Relaxed structures: Pnma NiGe(101) on Fm-3m K2O(111)

4 cells of NiGe(101) on 6 of K2O(111), with [10-1] along [1-21]; the film is strained by −1.2% and −2.0% in the plane and +1.1% along its normal. The learned potential PET-MAD placed the film on the substrate, for up to three pairs of terminations. DFT then relaxed up to 6 Å on each side of the interface, with the rest of the substrate held and the rest of the film rigid, and the same atoms of each slab alone.

The interface (48 Ge, 60 K, 48 Ni and 30 O atoms), relaxed in r2SCAN+rVV10:
186
Lattice="0 7.7545 0 -13.4311 0 0 0 0 44.8" pbc="T T F"
K -11.191 1.284 7.285
K -6.714 1.284 7.285
K -2.237 1.284 7.285
K -13.43 5.161 7.285
K -8.953 5.161 7.285
K -4.475 5.161 7.285
O -8.954 2.579 8.331
O -4.477 2.579 8.331
O 0 2.579 8.331
O -11.192 6.456 8.331
O -6.715 6.456 8.331
O -2.238 6.456 8.331
K -11.19 3.873 9.239
K -6.713 3.873 9.239
K -2.235 3.873 9.239
K -13.428 7.75 9.239
K -8.951 7.75 9.239
K -4.474 7.75 9.239
K -8.957 2.581 11.063
K -4.479 2.581 11.063
K -0.002 2.581 11.063
K -11.195 6.459 11.063
K -6.718 6.459 11.063
K -2.241 6.459 11.063
O -11.19 3.875 11.977
O -6.713 3.875 11.977
O -2.236 3.875 11.977
O -13.428 7.752 11.977
O -8.951 7.752 11.977
O -4.474 7.752 11.977
K -11.193 1.292 12.873
K -6.716 1.292 12.873
K -2.239 1.292 12.873
K -8.954 5.17 12.873
K -4.477 5.17 12.873
K 0 5.17 12.873
K -8.954 0 14.701
K -4.477 0 14.701
K 0 0 14.701
K -11.193 3.877 14.701
K -6.716 3.877 14.701
K -2.239 3.877 14.701
O -11.193 1.292 15.615
O -6.716 1.292 15.615
O -2.239 1.292 15.615
O -8.954 5.17 15.615
O -4.477 5.17 15.615
O 0 5.17 15.615
K -8.954 2.585 16.529
K -4.477 2.585 16.529
K 0 2.585 16.529
K -11.193 6.462 16.529
K -6.716 6.462 16.529
K -2.239 6.462 16.529
K -11.193 1.292 18.357
K -6.716 1.292 18.357
K -2.239 1.292 18.357
K -8.954 5.17 18.357
K -4.477 5.17 18.357
K 0 5.17 18.357
O -8.954 2.582 19.235
O -4.475 2.581 19.236
O -0.002 2.581 19.236
O -11.192 6.464 19.228
O -6.717 6.463 19.229
O -2.238 6.453 19.224
K -13.429 0.017 20.157
K -8.954 0.002 20.172
K -4.479 0.017 20.157
K -2.239 3.829 20.203
K -11.205 3.866 20.18
K -6.703 3.865 20.181
K -2.238 6.441 21.97
K -11.21 6.473 22.023
K -6.698 6.473 22.024
K -13.401 2.545 22.15
K -8.955 2.574 22.068
K -4.506 2.545 22.152
O -11.19 3.879 22.806
O -6.718 3.878 22.807
O -2.239 3.858 22.84
O -8.954 7.74 22.808
O -4.461 7.707 22.779
O -0.015 7.708 22.78
K -8.954 5.22 23.89
K -4.431 5.228 23.934
K -0.045 5.227 23.934
K -2.236 1.16 24.011
K -11.083 1.213 24.135
K -6.826 1.213 24.134
Ge -2.242 3.482 26.532
Ge -12.291 3.43 26.572
Ge -8.958 3.406 26.605
Ge -5.625 3.431 26.571
Ge -2.243 6.705 27.04
Ge -12.315 6.723 27.055
Ge -8.958 6.71 27.064
Ge -5.602 6.723 27.055
Ni -10.639 5.043 27.343
Ni -7.277 5.043 27.343
Ni -3.946 5.043 27.347
Ni -0.539 5.044 27.349
Ni -2.243 1.252 27.445
Ni -12.317 1.242 27.466
Ni -8.958 1.227 27.473
Ni -5.599 1.242 27.465
Ni -10.635 7.333 28.78
Ni -7.282 7.333 28.78
Ni -3.915 7.334 28.775
Ni -0.571 7.334 28.775
Ge -10.639 1.876 28.95
Ge -7.277 1.876 28.95
Ge -3.914 1.88 28.938
Ge -0.571 1.88 28.937
Ni -12.317 3.534 28.933
Ni -8.958 3.534 28.946
Ni -5.599 3.534 28.932
Ni -2.243 3.538 28.911
Ge -10.64 5.088 29.638
Ge -7.276 5.088 29.638
Ge -3.919 5.087 29.637
Ge -0.566 5.087 29.638
Ge -12.32 7.128 30.457
Ge -8.958 7.126 30.463
Ge -5.596 7.128 30.457
Ge -2.243 7.128 30.46
Ge -2.243 2.537 31.142
Ge -12.318 2.534 31.151
Ge -8.959 2.53 31.159
Ge -5.599 2.534 31.15
Ni -10.64 0.889 31.291
Ni -7.276 0.889 31.291
Ni -3.92 0.893 31.29
Ni -0.566 0.893 31.29
Ni -12.318 4.828 31.316
Ni -8.958 4.825 31.315
Ni -5.598 4.828 31.315
Ni -2.243 4.829 31.316
Ni -10.638 3.152 32.778
Ni -7.281 3.152 32.778
Ni -3.923 3.152 32.778
Ni -0.565 3.152 32.778
Ni -12.314 7.089 32.829
Ni -8.956 7.089 32.829
Ni -5.599 7.089 32.829
Ni -2.241 7.089 32.829
Ge -10.636 5.443 32.943
Ge -7.279 5.443 32.943
Ge -3.921 5.443 32.943
Ge -0.563 5.443 32.943
Ge -10.637 0.86 33.623
Ge -7.28 0.86 33.623
Ge -3.922 0.86 33.623
Ge -0.564 0.86 33.623
Ge -12.318 2.913 34.454
Ge -8.961 2.913 34.454
Ge -5.603 2.913 34.454
Ge -2.245 2.913 34.454
Ge -12.318 6.1 35.136
Ge -8.96 6.1 35.136
Ge -5.603 6.1 35.136
Ge -2.245 6.1 35.136
Ni -10.639 4.443 35.18
Ni -7.281 4.443 35.18
Ni -3.924 4.443 35.18
Ni -0.566 4.443 35.18
Ni -12.318 0.656 35.302
Ni -8.96 0.656 35.302
Ni -5.602 0.656 35.302
Ni -2.244 0.656 35.302
Ni -10.638 6.755 36.61
Ni -7.28 6.755 36.61
Ni -3.923 6.755 36.61
Ni -0.565 6.755 36.61
Ni -12.316 2.963 36.76
Ni -8.958 2.963 36.76
Ni -5.6 2.963 36.76
Ni -2.243 2.963 36.76
Ge -10.636 1.291 36.97
Ge -7.279 1.291 36.97
Ge -3.921 1.291 36.97
Ge -0.563 1.291 36.97
Ge -10.64 4.578 37.535
Ge -7.282 4.578 37.535
Ge -3.924 4.578 37.535
Ge -0.567 4.578 37.535

The strained slab of Pnma NiGe(101) alone (48 Ge and 48 Ni atoms), relaxed in r2SCAN+rVV10:
96
Lattice="0 7.7545 0 -13.4311 0 0 0 0 24" pbc="T T F"
Ge -12.318 3.357 6.512
Ge -8.96 3.411 6.524
Ge -5.602 3.357 6.512
Ge -2.243 3.411 6.524
Ge -8.96 6.606 7.032
Ge -2.243 6.607 7.031
Ge -12.316 6.682 7.016
Ge -5.6 6.681 7.017
Ni -10.695 4.99 7.301
Ni -7.224 4.99 7.301
Ni -3.977 4.989 7.301
Ni -0.508 4.99 7.301
Ni -12.315 1.192 7.432
Ni -8.961 1.177 7.415
Ni -5.599 1.191 7.432
Ni -2.244 1.177 7.415
Ni -10.626 7.301 8.728
Ni -7.292 7.3 8.727
Ni -3.909 7.301 8.728
Ni -0.577 7.3 8.727
Ge -10.63 1.845 8.892
Ge -7.287 1.844 8.889
Ge -3.914 1.845 8.892
Ge -0.572 1.843 8.89
Ni -12.317 3.492 8.889
Ni -8.958 3.504 8.886
Ni -5.601 3.492 8.889
Ni -2.242 3.504 8.886
Ge -10.641 5.05 9.59
Ge -7.276 5.051 9.59
Ge -3.925 5.05 9.59
Ge -0.56 5.051 9.59
Ge -12.317 7.096 10.405
Ge -8.959 7.095 10.415
Ge -5.601 7.096 10.404
Ge -2.243 7.095 10.416
Ge -12.317 2.503 11.104
Ge -8.959 2.499 11.106
Ge -5.602 2.503 11.104
Ge -2.244 2.499 11.106
Ni -10.641 0.857 11.243
Ni -7.276 0.857 11.243
Ni -3.926 0.857 11.243
Ni -0.561 0.857 11.243
Ni -12.316 4.796 11.27
Ni -8.959 4.794 11.267
Ni -5.6 4.796 11.269
Ni -2.243 4.794 11.267
Ni -10.639 3.12 12.731
Ni -7.281 3.12 12.731
Ni -3.923 3.12 12.731
Ni -0.566 3.12 12.731
Ni -12.315 7.056 12.782
Ni -8.957 7.056 12.782
Ni -5.599 7.056 12.782
Ni -2.241 7.056 12.782
Ge -10.637 5.41 12.896
Ge -7.279 5.41 12.896
Ge -3.921 5.41 12.896
Ge -0.563 5.41 12.896
Ge -10.638 0.827 13.576
Ge -7.28 0.827 13.576
Ge -3.922 0.827 13.576
Ge -0.564 0.827 13.576
Ge -12.319 2.881 14.407
Ge -8.961 2.881 14.407
Ge -5.603 2.881 14.407
Ge -2.245 2.881 14.407
Ni -10.64 4.41 15.133
Ni -7.282 4.41 15.133
Ni -3.924 4.41 15.133
Ni -0.566 4.41 15.133
Ge -12.318 6.067 15.089
Ge -8.961 6.067 15.089
Ge -5.603 6.067 15.089
Ge -2.245 6.067 15.089
Ni -12.318 0.623 15.255
Ni -8.96 0.623 15.255
Ni -5.603 0.623 15.255
Ni -2.245 0.623 15.255
Ni -10.639 6.723 16.563
Ni -7.281 6.723 16.563
Ni -3.923 6.723 16.563
Ni -0.565 6.723 16.563
Ni -12.316 2.93 16.713
Ni -8.959 2.93 16.713
Ni -5.601 2.93 16.713
Ni -2.243 2.93 16.713
Ge -10.637 1.259 16.923
Ge -7.279 1.259 16.923
Ge -3.921 1.259 16.923
Ge -0.564 1.259 16.923
Ge -10.64 4.546 17.488
Ge -7.282 4.546 17.488
Ge -3.925 4.546 17.488
Ge -0.567 4.546 17.488

The interface (48 Ge, 60 K, 48 Ni and 30 O atoms), relaxed in r2SCAN+rVV10:
186
Lattice="0 7.7545 0 -13.4311 0 0 0 0 43.2" pbc="T T F"
K -11.191 1.284 6.642
K -6.714 1.284 6.642
K -2.237 1.284 6.642
K -13.43 5.161 6.642
K -8.953 5.161 6.642
K -4.475 5.161 6.642
O -8.954 2.579 7.688
O -4.477 2.579 7.688
O 0 2.579 7.688
O -11.192 6.456 7.688
O -6.715 6.456 7.688
O -2.238 6.456 7.688
K -11.19 3.873 8.595
K -6.713 3.873 8.595
K -2.235 3.873 8.595
K -13.428 7.75 8.595
K -8.951 7.75 8.595
K -4.474 7.75 8.595
K -8.957 2.581 10.42
K -4.479 2.581 10.42
K -0.002 2.581 10.42
K -11.195 6.459 10.42
K -6.718 6.459 10.42
K -2.241 6.459 10.42
O -11.19 3.875 11.334
O -6.713 3.875 11.334
O -2.236 3.875 11.334
O -13.428 7.752 11.334
O -8.951 7.752 11.334
O -4.474 7.752 11.334
K -11.193 1.292 12.23
K -6.716 1.292 12.23
K -2.239 1.292 12.23
K -8.954 5.17 12.23
K -4.477 5.17 12.23
K 0 5.17 12.23
K -8.954 0 14.058
K -4.477 0 14.058
K 0 0 14.058
K -11.193 3.877 14.058
K -6.716 3.877 14.058
K -2.239 3.877 14.058
O -11.193 1.292 14.972
O -6.716 1.292 14.972
O -2.239 1.292 14.972
O -8.954 5.17 14.972
O -4.477 5.17 14.972
O 0 5.17 14.972
K -8.954 2.585 15.886
K -4.477 2.585 15.886
K 0 2.585 15.886
K -11.193 6.462 15.886
K -6.716 6.462 15.886
K -2.239 6.462 15.886
K -11.193 1.292 17.713
K -6.716 1.292 17.713
K -2.239 1.292 17.713
K -8.954 5.17 17.713
K -4.477 5.17 17.713
K 0 5.17 17.713
O -8.953 2.584 18.585
O -4.477 2.582 18.586
O -0.001 2.584 18.584
O -11.193 6.462 18.59
O -6.711 6.462 18.588
O -2.244 6.462 18.587
K -4.478 0.007 19.516
K -11.192 3.892 19.531
K -6.712 3.876 19.53
K -2.241 3.875 19.529
K -13.424 7.74 19.519
K -8.961 7.739 19.52
K -13.425 2.544 21.381
K -8.958 2.543 21.38
K -4.476 2.56 21.402
K -6.687 6.489 21.393
K -2.266 6.49 21.386
K -11.193 6.489 21.476
O -11.191 3.845 22.149
O -4.475 0.005 22.173
O -6.703 3.864 22.157
O -2.249 3.866 22.156
O -8.928 7.751 22.152
O -0.027 7.751 22.151
K -8.87 5.139 23.229
K -0.089 5.141 23.232
K -4.471 5.14 23.299
K -6.723 1.307 23.385
K -2.23 1.303 23.381
K -11.191 1.381 23.459
Ge -6.173 5.989 26.204
Ge -2.746 5.988 26.201
Ni -12.833 3.73 26.332
Ni -9.514 3.73 26.333
Ni -6.159 3.721 26.287
Ni -2.76 3.721 26.286
Ge -12.82 5.989 26.296
Ge -9.528 5.989 26.297
Ni -4.459 7.6 26.333
Ni -11.173 7.623 26.43
Ni -7.843 7.611 26.382
Ni -1.076 7.611 26.38
Ge -12.85 1.469 26.847
Ge -9.498 1.47 26.849
Ge -6.142 1.447 26.863
Ge -2.775 1.448 26.865
Ge -7.817 3.463 27.825
Ge -4.459 3.467 27.788
Ge -1.1 3.463 27.824
Ge -11.174 3.458 27.859
Ge -4.459 6.64 28.441
Ge -11.175 6.633 28.522
Ge -7.809 6.636 28.483
Ge -1.109 6.636 28.481
Ni -11.176 1.191 28.701
Ni -7.815 1.19 28.683
Ni -4.46 1.189 28.666
Ni -1.099 1.19 28.682
Ni -12.859 5.02 28.693
Ni -9.489 5.02 28.694
Ni -6.13 5.021 28.663
Ni -2.787 5.021 28.663
Ni -12.863 7.284 30.146
Ni -9.487 7.284 30.147
Ni -6.129 7.282 30.133
Ni -2.789 7.282 30.132
Ni -11.174 3.468 30.199
Ni -7.81 3.468 30.179
Ni -4.458 3.468 30.158
Ni -1.108 3.468 30.178
Ge -12.859 1.821 30.289
Ge -9.49 1.82 30.287
Ge -6.132 1.819 30.282
Ge -2.785 1.818 30.28
Ge -12.858 4.994 30.991
Ge -9.491 4.994 30.992
Ge -6.133 4.994 30.975
Ge -2.785 4.994 30.975
Ge -11.175 7.047 31.799
Ge -7.817 7.047 31.799
Ge -4.459 7.047 31.799
Ge -1.102 7.047 31.799
Ge -11.175 2.471 32.494
Ge -7.817 2.471 32.494
Ge -4.459 2.471 32.494
Ge -1.101 2.471 32.494
Ni -12.853 0.824 32.579
Ni -9.495 0.824 32.579
Ni -6.137 0.824 32.579
Ni -2.779 0.824 32.579
Ni -11.175 4.76 32.636
Ni -7.817 4.76 32.636
Ni -4.459 4.76 32.636
Ni -1.101 4.76 32.636
Ni -12.854 3.067 34.085
Ni -9.496 3.067 34.085
Ni -6.139 3.067 34.085
Ni -2.781 3.067 34.085
Ni -11.172 6.992 34.1
Ni -7.814 6.992 34.1
Ni -4.456 6.992 34.1
Ni -1.098 6.992 34.1
Ge -12.851 5.38 34.289
Ge -9.493 5.38 34.289
Ge -6.135 5.38 34.289
Ge -2.777 5.38 34.289
Ge -12.849 0.783 34.914
Ge -9.491 0.783 34.914
Ge -6.134 0.783 34.914
Ge -2.776 0.783 34.914
Ge -11.176 2.81 35.913
Ge -7.818 2.81 35.913
Ge -4.46 2.81 35.913
Ge -1.102 2.81 35.913
Ni -11.172 0.546 36.435
Ni -7.814 0.546 36.435
Ni -4.456 0.546 36.435
Ni -1.098 0.546 36.435
Ni -12.856 4.402 36.382
Ni -9.498 4.402 36.382
Ni -6.14 4.402 36.382
Ni -2.783 4.402 36.382
Ge -11.175 6.029 36.59
Ge -7.817 6.029 36.59
Ge -4.46 6.029 36.59
Ge -1.102 6.029 36.59

The strained slab of Pnma NiGe(101) alone (48 Ge and 48 Ni atoms), relaxed in r2SCAN+rVV10:
96
Lattice="0 7.7545 0 -13.4311 0 0 0 0 24" pbc="T T F"
Ge -12.853 5.974 6.811
Ge -9.495 5.978 6.817
Ge -6.138 5.974 6.811
Ge -2.78 5.979 6.817
Ni -12.853 3.712 6.977
Ni -9.495 3.714 6.977
Ni -6.138 3.712 6.977
Ni -2.78 3.714 6.977
Ni -11.178 7.601 7.02
Ni -7.813 7.601 7.02
Ni -4.462 7.601 7.02
Ni -1.097 7.601 7.021
Ge -12.853 1.438 7.53
Ge -9.495 1.437 7.518
Ge -6.138 1.438 7.53
Ge -2.78 1.437 7.518
Ge -11.174 3.443 8.483
Ge -7.816 3.443 8.483
Ge -4.459 3.443 8.483
Ge -1.101 3.443 8.483
Ge -11.174 6.618 9.109
Ge -7.816 6.618 9.109
Ge -4.459 6.618 9.109
Ge -1.101 6.618 9.109
Ni -11.165 1.168 9.341
Ni -7.825 1.168 9.341
Ni -4.45 1.168 9.341
Ni -1.109 1.168 9.341
Ni -12.853 5.006 9.322
Ni -9.495 5.006 9.321
Ni -6.138 5.006 9.322
Ni -2.78 5.006 9.321
Ni -11.177 3.447 10.832
Ni -7.813 3.447 10.832
Ni -4.462 3.447 10.832
Ni -1.098 3.447 10.832
Ni -12.853 7.26 10.782
Ni -9.495 7.261 10.782
Ni -6.138 7.26 10.782
Ni -2.78 7.261 10.782
Ge -12.853 1.795 10.932
Ge -9.495 1.799 10.941
Ge -6.137 1.795 10.932
Ge -2.78 1.799 10.941
Ge -12.853 4.974 11.627
Ge -9.495 4.973 11.626
Ge -6.138 4.974 11.627
Ge -2.78 4.972 11.626
Ge -11.175 7.026 12.444
Ge -7.817 7.026 12.444
Ge -4.459 7.026 12.444
Ge -1.101 7.026 12.444
Ge -11.174 2.45 13.139
Ge -7.816 2.45 13.139
Ge -4.459 2.45 13.139
Ge -1.101 2.45 13.139
Ni -12.852 0.803 13.225
Ni -9.494 0.803 13.225
Ni -6.137 0.803 13.225
Ni -2.779 0.803 13.225
Ni -11.174 4.739 13.281
Ni -7.817 4.739 13.281
Ni -4.459 4.739 13.281
Ni -1.101 4.739 13.281
Ni -12.854 3.045 14.731
Ni -9.496 3.045 14.731
Ni -6.138 3.045 14.731
Ni -2.781 3.045 14.731
Ni -11.171 6.97 14.745
Ni -7.814 6.97 14.745
Ni -4.456 6.97 14.745
Ni -1.098 6.97 14.745
Ge -12.85 5.359 14.934
Ge -9.492 5.359 14.934
Ge -6.135 5.359 14.934
Ge -2.777 5.359 14.934
Ge -12.849 0.762 15.559
Ge -9.491 0.762 15.559
Ge -6.133 0.762 15.559
Ge -2.776 0.762 15.559
Ge -11.175 2.789 16.558
Ge -7.818 2.789 16.558
Ge -4.46 2.789 16.558
Ge -1.102 2.789 16.558
Ni -12.856 4.381 17.027
Ni -9.498 4.381 17.027
Ni -6.14 4.381 17.027
Ni -2.782 4.381 17.027
Ni -11.171 0.525 17.081
Ni -7.814 0.525 17.081
Ni -4.456 0.525 17.081
Ni -1.098 0.525 17.081
Ge -11.175 6.008 17.236
Ge -7.817 6.008 17.236
Ge -4.459 6.008 17.236
Ge -1.102 6.008 17.236
